Relaxed point defects in GaInSnZnN4 (P-421m)

Each is one defect in a periodic cell, named by the atoms that it adds and removes. Nearby atoms may have rearranged, and its site needn't be the most stable one. Unless it was free, the lattice is the bulk crystal's, which may come from another functional.

One Ga vacancy (Ga9In10N40Sn10Zn10, net moment 3 μB), relaxed in r2SCAN:
79
Lattice="4.7351 -9.4702 0 9.4702 4.7351 0 23.6754 4.7351 9.5754" pbc="T T T"
Ga 4.761 -4.754 0
Ga 9.489 -4.707 -0.001
Ga 2.418 -2.434 0.015
Ga 7.101 -2.368 0.001
Ga 11.786 -2.301 0.016
Ga 4.715 -0.03 -0.001
Ga 9.443 0.018 0.001
N 8.32 -5.872 1.058
N 5.937 -3.566 1.057
N 10.654 -3.522 1.061
N 3.551 -1.215 1.063
N 8.267 -1.171 1.057
N 13.017 -1.166 1.059
N 5.881 1.137 1.061
N 10.661 1.162 1.059
N 12.787 -6.064 1.204
N 15.629 -3.404 1.209
Sn 14.199 -2.371 2.248
Sn 9.481 2.372 2.242
Zn 16.596 -4.771 2.258
Zn 11.817 -4.699 2.25
Sn 9.452 -2.353 2.273
Sn 18.938 -2.366 2.262
Zn 7.095 0.001 2.259
Zn 11.84 -0.001 2.27
Zn 16.577 -0.004 2.262
Sn 14.22 2.348 2.276
N 15.403 -5.918 3.445
N 13.011 -3.557 3.444
N 17.759 5.902 3.446
N 17.754 -3.558 3.463
N 10.663 -1.177 3.457
N 15.387 -1.168 3.458
N 20.122 -1.169 3.455
N 13.015 1.17 3.465
N 17.742 1.18 3.459
N 15.402 3.552 3.461
In 18.949 -4.734 4.788
In 16.568 -2.36 4.788
In 21.314 -2.37 4.766
In 14.204 -0.003 4.804
In 18.932 0.003 4.792
In 23.672 -0.007 4.769
In 16.572 2.364 4.803
In 21.31 2.367 4.788
In 18.944 4.736 4.788
In 21.304 7.095 4.796
N 24.848 -3.552 6.127
N 20.125 -3.536 6.114
N 17.763 -1.187 6.125
N 22.499 -1.196 6.109
N 27.236 -1.184 6.114
N 20.117 1.191 6.119
N 24.844 1.181 6.107
N 17.769 3.543 6.124
N 22.497 3.538 6.134
N 24.848 5.927 6.138
Zn 23.68 -2.359 7.313
Zn 28.442 -2.345 7.323
Sn 21.295 -0.021 7.301
Sn 26.04 0.002 7.308
Sn 30.795 0.019 7.305
Zn 23.641 2.341 7.32
Zn 18.942 2.365 7.312
Zn 28.406 2.36 7.312
Sn 21.314 4.724 7.333
Sn 26.031 4.738 7.336
N 27.079 -3.314 8.372
N 24.999 3.311 8.375
N 29.622 -1.184 8.514
N 24.814 -1.147 8.515
N 27.272 1.147 8.513
N 31.977 1.205 8.519
N 29.58 3.53 8.517
N 27.243 5.921 8.518
N 31.933 5.916 8.515
N 29.576 8.28 8.52
Ga 30.842 -2.317 9.56
Ga 30.714 7.05 9.562
